Relaxed crystal structures

YU2S2 (R-3m), relaxed in r2SCAN:
{"group": "R-3m", "cell": {"a": 3.678, "c": 25.422}, "sites": [["Y", "3a", 0, 0, 0], ["U", "6c", 0, 0, 0.1935], ["S", "6c", 0, 0, 0.4004]]}

Y2U2S3 (R-3m), relaxed in r2SCAN:
{"group": "R-3m", "cell": {"a": 3.716, "c": 35.295}, "sites": [["Y", "6c", 0, 0, 0.2858], ["U", "6c", 0, 0, 0.1475], ["S", "3a", 0, 0, 0], ["S", "6c", 0, 0, 0.4288]]}

YU2S2 (R-3m), relaxed in r2SCAN:
{"group": "R-3m", "cell": {"a": 3.678, "c": 26.01}, "sites": [["Y", "3a", 0, 0, 0], ["U", "6c", 0, 0, 0.1407], ["S", "6c", 0, 0, 0.4004]]}

YU2S2 (P-3m1), relaxed in r2SCAN:
{"group": "P-3m1", "cell": {"a": 3.701, "c": 8.732}, "sites": [["Y", "1a", 0, 0, 0], ["S", "2d", "1/3", "2/3", 0.192], ["U", "2d", "1/3", "2/3", 0.5774]]}

Y2U2S3 (R-3m), relaxed in HSE06:
{"group": "R-3m", "cell": {"a": 3.684, "c": 35.205}, "sites": [["Y", "6c", 0, 0, 0.2858], ["U", "6c", 0, 0, 0.1478], ["S", "3a", 0, 0, 0], ["S", "6c", 0, 0, 0.4295]]}
